Relaxed crystal structures

TaOs2 (I41/amd), relaxed in PBEsol:
{"group": "I4_1/amd", "origin": 2, "cell": {"a": 3.889, "c": 23.963}, "sites": [["Ta", "8e", 0, 0.25, 0.297], ["Os", "8e", 0, 0.25, 0.1258], ["Os", "8e", 0, 0.25, 0.7933]]}
